Relaxed structures: P63/m Si3N4(11-20) on I-42d CdGeAs2(101)

2 cells of Si3N4(11-20) on 2 of CdGeAs2(101), with [0001] along [010]; the film is strained by +2.7% and −3.1% in the plane and +0.7% along its normal. The learned potential PET-MAD placed the film on the substrate, for up to three pairs of terminations. DFT then relaxed up to 6 Å on each side of the interface, with the rest of the substrate held and the rest of the film rigid, and the same atoms of each slab alone.

The strained slab of P63/m Si3N4(11-20) alone (80 N and 60 Si atoms), relaxed in r2SCAN+rVV10:
140
Lattice="5.96 0 0 0 12.7451 0 0 0 33.6" pbc="T T F"
N 0.56 7.394 6.548
Si 0.584 9.383 6.561
N 3.641 7.451 6.934
Si 5.132 6.689 7.115
Si 1.994 7.13 7.435
N 5.23 9.485 7.812
N 1.995 9.034 7.915
Si 3.716 8.852 7.968
N 5.089 5.456 8.193
N 2.062 5.649 8.237
Si 0.631 4.919 9.01
Si 3.545 4.959 8.994
N 0.69 3.271 9.125
N 3.491 3.308 9.124
N 2.119 11.723 9.112
N 5.05 11.89 9.152
Si 2.01 10.107 9.408
Si 5.209 10.277 9.382
N 3.639 9.38 9.863
N 0.595 9.627 10.243
Si 2.098 0.028 10.469
Si 5.068 0.1 10.542
N 3.593 5.737 10.542
N 0.62 0.936 10.588
N 3.565 0.95 10.584
N 0.599 5.701 10.556
Si 0.62 2.64 10.706
Si 3.565 2.653 10.697
Si 5.08 6.041 11.4
Si 2.093 6.052 11.392
N 5.073 3.074 11.548
N 2.093 3.078 11.575
N 5.089 7.75 11.611
N 2.098 7.768 11.572
Si 3.604 8.611 11.585
Si 0.605 8.655 11.66
N 2.099 11.834 11.967
N 5.072 11.858 11.995
Si 0.609 11.404 12.763
Si 3.583 11.407 12.764
N 3.591 9.685 12.928
N 2.097 5.399 12.975
N 5.073 5.391 12.981
N 0.606 9.697 12.999
Si 2.095 3.691 13.178
Si 5.075 3.691 13.178
N 0.605 3.216 13.97
N 3.585 3.216 13.97
Si 2.096 6.423 14.346
Si 5.077 6.423 14.346
N 0.607 7.32 14.358
N 3.587 7.32 14.358
N 0.605 12.03 14.37
N 3.585 12.03 14.37
Si 0.605 9.025 14.565
Si 3.585 9.025 14.565
Si 2.096 12.423 15.205
Si 5.076 12.423 15.205
N 2.095 1.382 15.416
N 5.074 1.382 15.416
Si 0.604 2.281 15.425
Si 3.584 2.281 15.425
N 2.096 9.424 15.397
N 5.076 9.424 15.397
N 2.095 5.481 15.797
N 5.075 5.481 15.797
Si 0.605 5.011 16.59
Si 3.585 5.011 16.59
N 0.605 3.313 16.8
N 3.585 3.313 16.8
N 2.095 11.763 16.797
N 5.076 11.763 16.797
Si 2.095 10.064 17.005
Si 5.075 10.064 17.005
N 0.605 9.589 17.796
N 3.585 9.589 17.796
Si 2.096 0.051 18.172
Si 5.077 0.051 18.172
N 0.607 0.948 18.185
N 3.587 0.948 18.185
N 0.605 5.658 18.196
N 3.585 5.658 18.196
Si 0.605 2.652 18.391
Si 3.585 2.652 18.391
Si 2.096 6.051 19.031
Si 5.076 6.051 19.031
N 2.096 3.051 19.223
N 5.076 3.051 19.223
N 2.095 7.755 19.243
N 5.074 7.755 19.243
Si 0.604 8.653 19.251
Si 3.584 8.653 19.251
N 2.095 11.853 19.623
N 5.075 11.853 19.623
Si 0.605 11.383 20.417
Si 3.585 11.383 20.417
N 2.095 5.39 20.623
N 5.076 5.39 20.623
N 0.605 9.685 20.627
N 3.585 9.685 20.627
Si 2.097 3.68 20.833
Si 5.077 3.68 20.833
N 0.607 3.234 21.599
N 3.587 3.234 21.599
Si 2.095 6.442 21.975
Si 5.075 6.442 21.975
N 0.606 7.325 21.983
N 3.586 7.325 21.983
N 0.604 12.025 22.009
N 3.584 12.025 22.009
Si 0.604 9.029 22.222
Si 3.584 9.029 22.222
Si 2.094 12.444 22.868
Si 5.074 12.444 22.868
N 2.095 1.402 22.979
N 5.075 1.402 22.979
Si 0.605 2.278 23.09
Si 3.585 2.278 23.09
N 2.094 9.361 23.069
N 5.074 9.361 23.069
N 2.094 5.542 23.47
N 5.074 5.542 23.47
Si 0.603 4.878 24.139
Si 3.583 4.878 24.139
N 2.089 11.813 24.433
N 5.069 11.813 24.433
N 0.606 3.276 24.451
N 3.586 3.276 24.451
Si 2.093 10.17 24.624
Si 5.073 10.17 24.624
N 0.602 9.601 25.436
N 3.582 9.601 25.436
N 0.604 5.797 25.755
N 3.584 5.797 25.755
Si 2.094 6.465 26.149
Si 5.074 6.465 26.149
N 2.092 7.864 27.045
N 5.072 7.864 27.045
Si 0.602 8.921 27
Si 3.582 8.921 27

The interface (40 As, 20 Cd, 20 Ge, 80 N and 60 Si atoms), relaxed in r2SCAN+rVV10:
220
Lattice="5.96 0 0 0 12.7451 0 0 0 60.48" pbc="T T F"
As 0.977 7.256 7.123
Cd 2.906 5.736 7.603
Cd 2.511 8.999 8.395
As 1.268 11.304 8.65
As 4.722 4.447 8.809
Ge 0.043 6.516 9.244
As 1.612 2.264 9.614
Ge 2.651 0.144 9.802
As 4.61 8.47 9.917
Ge 5.907 10.433 10.531
Ge 3.029 4.044 10.569
As 1.523 5.924 11.117
As 4.539 12.382 11.145
Cd 0.113 1.718 11.791
Cd 2.962 7.969 11.91
As 1.303 9.923 12.524
As 4.316 3.532 12.563
Cd 0 5.48 13.197
Cd 2.98 11.852 13.197
As 1.49 1.129 14.007
As 4.47 7.501 14.007
Ge 2.98 2.99 14.514
Ge 0 9.363 14.514
As 1.661 4.932 15.173
As 4.641 11.304 15.173
Ge 0 0.501 15.832
Ge 2.98 6.873 15.832
As 4.47 2.362 16.339
As 1.49 8.735 16.339
Cd 0 4.384 17.149
Cd 2.98 10.756 17.149
As 4.299 6.325 17.807
As 1.319 12.698 17.807
Cd 2.98 1.894 18.466
Cd 0 8.267 18.466
As 1.49 3.916 19.275
As 4.47 10.288 19.275
Ge 2.98 5.777 19.783
Ge 0 12.15 19.783
As 4.641 1.346 20.441
As 1.661 7.719 20.441
Ge 0 3.288 21.1
Ge 2.98 9.66 21.1
As 4.47 5.149 21.607
As 1.49 11.522 21.607
Cd 2.98 0.798 22.417
Cd 0 7.171 22.417
As 1.319 2.74 23.075
As 4.299 9.112 23.075
Cd 2.98 4.681 23.734
Cd 0 11.054 23.734
As 4.47 0.33 24.543
As 1.49 6.703 24.543
Ge 0 2.192 25.051
Ge 2.98 8.564 25.051
As 4.641 4.133 25.71
As 1.661 10.506 25.71
Ge 0 6.075 26.368
Ge 2.98 12.448 26.368
As 1.49 1.564 26.876
As 4.47 7.937 26.876
Cd 2.98 3.585 27.685
Cd 0 9.958 27.685
As 4.365 11.938 28.342
As 1.283 5.541 28.39
Cd 5.87 1.244 28.936
Cd 3.088 7.34 29.104
As 1.672 9.466 29.538
As 4.469 3.236 29.859
Ge 3.005 11.319 30.278
Ge 0.007 5.09 30.425
As 1.729 0.576 30.747
As 4.865 7.197 31.222
Ge 2.824 2.548 31.523
Ge 0.679 9.042 31.69
As 4.701 10.768 32.012
As 1.488 4.365 32.176
Cd 0.019 0.208 32.573
N 4.498 6.9 33.112
N 1.465 6.957 33.217
Cd 5.882 3.125 33.923
Si 2.958 7.252 33.892
Si 0.021 7.242 34.005
As 3.252 2.471 34.061
N 2.983 8.988 34.306
Si 4.438 9.949 34.252
N 5.9 8.988 34.418
N 0.088 0.567 34.749
N 3.075 0.617 34.745
Si 1.485 9.517 34.936
Si 1.563 0.058 35.444
Si 4.566 0.047 35.46
N 3.05 6.574 35.538
N 5.959 6.585 35.619
N 4.481 11.05 35.611
N 1.558 11.05 35.674
Si 0.038 4.848 35.801
Si 3.025 4.902 35.957
N 1.527 8.69 36.722
N 1.544 4.563 36.757
N 4.501 4.562 36.77
Si 3.049 7.67 36.891
Si 5.958 7.678 36.924
N 4.496 8.626 36.97
N 1.557 0.568 37.126
N 4.542 0.572 37.13
Si 4.508 10.342 37.201
Si 1.539 10.436 37.286
Si 0.066 0.998 37.928
Si 3.047 0.993 37.928
N 0.036 10.701 38.107
N 3.032 10.704 38.115
N 0.055 2.699 38.166
N 3.034 2.691 38.177
Si 1.544 3.596 38.171
Si 4.52 3.596 38.178
N 3.004 6.871 38.449
N 0.059 6.886 38.476
Si 1.533 6.362 39.274
Si 4.513 6.38 39.267
N 0.059 0.334 39.52
N 3.036 0.333 39.52
N 1.538 4.663 39.52
N 4.52 4.675 39.519
Si 0.048 11.391 39.712
Si 3.028 11.391 39.712
N 1.538 10.916 40.504
N 4.518 10.916 40.504
Si 0.049 1.377 40.88
Si 3.029 1.377 40.88
N 1.54 2.275 40.892
N 4.52 2.275 40.892
N 1.538 6.985 40.904
N 4.518 6.985 40.904
Si 1.538 3.979 41.098
Si 4.518 3.979 41.098
Si 0.048 7.378 41.739
Si 3.029 7.378 41.739
N 0.048 4.378 41.931
N 3.029 4.378 41.931
N 0.047 9.082 41.95
N 3.027 9.082 41.95
Si 1.537 9.98 41.959
Si 4.517 9.98 41.959
N 0.048 0.435 42.331
N 3.028 0.435 42.331
Si 1.538 12.71 43.124
Si 4.518 12.71 43.124
N 0.048 6.717 43.33
N 3.028 6.717 43.33
N 1.537 11.012 43.334
N 4.517 11.012 43.334
Si 0.048 5.018 43.538
Si 3.028 5.018 43.538
N 1.538 4.544 44.33
N 4.518 4.544 44.33
N 1.538 0.612 44.73
N 4.518 0.612 44.73
Si 0.049 7.75 44.706
Si 3.029 7.75 44.706
N 1.54 8.647 44.719
N 4.52 8.647 44.719
Si 1.538 10.352 44.925
Si 4.518 10.352 44.925
Si 0.048 1.005 45.565
Si 3.029 1.005 45.565
N 0.047 2.709 45.776
N 3.027 2.709 45.776
Si 1.537 3.608 45.785
Si 4.517 3.608 45.785
N 0.048 10.751 45.757
N 3.029 10.751 45.757
N 0.048 6.808 46.157
N 3.028 6.808 46.157
Si 1.538 6.338 46.95
Si 4.518 6.338 46.95
N 0.048 0.345 47.157
N 3.028 0.345 47.157
N 1.537 4.64 47.161
N 4.517 4.64 47.161
Si 0.048 11.396 47.376
Si 3.029 11.396 47.376
N 1.538 10.957 48.317
N 4.518 10.957 48.317
Si 0.048 1.485 48.464
Si 3.028 1.485 48.464
N 1.539 2.33 48.543
N 4.519 2.33 48.543
N 1.538 6.973 48.555
N 4.518 6.973 48.555
Si 1.536 4.065 48.779
Si 4.516 4.065 48.779
Si 0.048 7.092 49.45
Si 3.029 7.092 49.45
N 0.047 4.513 49.511
N 3.027 4.513 49.511
N 0.048 8.892 49.841
N 3.028 8.892 49.841
Si 1.538 9.819 49.762
Si 4.518 9.819 49.762
N 0.048 0.431 49.883
N 3.028 0.431 49.883
Si 1.538 12.359 50.157
Si 4.518 12.359 50.157
N 1.535 10.965 51
N 4.515 10.965 51
N 0.044 6.602 51.073
N 3.024 6.602 51.073
Si 0.046 4.772 51.333
Si 3.026 4.772 51.333
N 1.536 4.262 51.829
N 4.516 4.262 51.829
Si 0.046 8.052 51.904
Si 3.026 8.052 51.904
N 1.536 8.678 52.442
N 4.516 8.678 52.442
Si 1.534 10.524 52.843
Si 4.514 10.524 52.843
N 0.045 10.904 53.38
N 3.025 10.904 53.38

The strained slab of P63/m Si3N4(11-20) alone (80 N and 60 Si atoms), relaxed in r2SCAN+rVV10:
140
Lattice="5.96 0 0 0 12.7451 0 0 0 33.6" pbc="T T F"
N 4.547 6.919 6.696
N 1.565 6.905 6.77
Si 0.065 7.318 7.253
Si 3.067 7.309 7.26
N 0.075 9.109 7.739
N 3.055 9.105 7.745
N 0.067 0.741 8.241
N 3.071 0.739 8.239
Si 4.545 9.774 8.17
Si 1.564 9.613 8.468
Si 1.569 0.196 8.552
Si 4.549 0.243 8.791
N 1.566 11.195 9.026
N 0.029 6.778 9.116
N 3.104 6.784 9.11
N 4.546 11.166 9.103
Si 0.07 5.315 9.784
Si 3.063 5.364 9.861
N 1.565 4.592 10.231
N 4.548 4.567 10.232
N 1.563 8.807 10.17
Si 0.086 7.916 10.387
Si 3.047 7.931 10.368
N 4.548 8.837 10.416
N 4.547 0.611 10.615
N 1.568 0.378 10.742
Si 4.548 10.6 10.702
Si 1.567 11.283 10.697
Si 0.055 0.973 11.402
Si 3.08 0.976 11.402
N 0.095 2.706 11.621
N 3.039 2.71 11.62
N 0.082 10.893 11.574
N 3.053 10.892 11.575
Si 1.565 3.583 11.688
Si 4.549 3.555 11.677
N 0.088 6.909 11.903
N 3.048 6.853 11.857
Si 1.563 6.426 12.761
Si 4.553 6.428 12.753
N 0.061 0.403 13.036
N 3.074 0.403 13.036
N 1.564 4.717 12.988
N 4.55 4.709 12.976
Si 0.077 11.456 13.2
Si 3.057 11.456 13.2
N 1.567 10.982 13.992
N 4.547 10.982 13.992
Si 0.079 1.443 14.368
Si 3.059 1.443 14.368
N 1.569 2.34 14.38
N 4.549 2.34 14.38
N 1.567 7.05 14.392
N 4.547 7.05 14.392
Si 1.567 4.045 14.586
Si 4.547 4.045 14.586
Si 0.078 7.443 15.226
Si 3.058 7.443 15.226
N 0.078 4.444 15.419
N 3.058 4.444 15.419
N 0.077 9.147 15.438
N 3.057 9.147 15.438
Si 1.566 10.046 15.446
Si 4.546 10.046 15.446
N 0.077 0.501 15.818
N 3.057 0.501 15.818
Si 1.567 0.031 16.612
Si 4.547 0.031 16.612
N 0.078 6.783 16.818
N 3.058 6.783 16.818
N 1.567 11.078 16.822
N 4.547 11.078 16.822
Si 0.077 5.084 17.026
Si 3.057 5.084 17.026
N 1.567 4.609 17.818
N 4.547 4.609 17.818
N 1.567 0.678 18.218
N 4.547 0.678 18.218
Si 0.079 7.816 18.194
Si 3.059 7.816 18.194
N 1.569 8.713 18.206
N 4.549 8.713 18.206
Si 1.567 10.417 18.413
Si 4.547 10.417 18.413
Si 0.078 1.071 19.053
Si 3.058 1.071 19.053
N 0.078 10.816 19.245
N 3.058 10.816 19.245
N 0.077 2.775 19.264
N 3.057 2.775 19.264
Si 1.566 3.673 19.273
Si 4.546 3.673 19.273
N 0.077 6.873 19.645
N 3.057 6.873 19.645
Si 1.567 6.403 20.438
Si 4.547 6.403 20.438
N 0.078 0.41 20.644
N 3.058 0.41 20.644
N 1.567 4.705 20.648
N 4.547 4.705 20.648
Si 0.078 11.461 20.864
Si 3.058 11.461 20.864
N 1.568 11.023 21.805
N 4.548 11.023 21.805
Si 0.078 1.55 21.952
Si 3.058 1.55 21.952
N 1.568 2.395 22.031
N 4.548 2.395 22.031
N 1.567 7.038 22.043
N 4.548 7.038 22.043
Si 1.565 4.13 22.266
Si 4.545 4.13 22.266
Si 0.078 7.157 22.938
Si 3.058 7.157 22.938
N 0.076 4.578 22.999
N 3.056 4.578 22.999
N 0.077 8.957 23.329
N 3.057 8.957 23.329
Si 1.567 9.885 23.25
Si 4.547 9.885 23.25
N 0.077 0.497 23.371
N 3.057 0.497 23.371
Si 1.567 12.425 23.645
Si 4.548 12.425 23.645
N 1.564 11.031 24.488
N 4.544 11.031 24.488
N 0.073 6.668 24.561
N 3.053 6.668 24.561
Si 0.075 4.838 24.821
Si 3.055 4.838 24.821
N 1.566 4.328 25.317
N 4.546 4.328 25.317
Si 0.076 8.117 25.392
Si 3.056 8.117 25.392
N 1.565 8.744 25.93
N 4.545 8.744 25.93
Si 1.564 10.59 26.331
Si 4.544 10.59 26.331
N 0.074 10.97 26.867
N 3.054 10.97 26.867
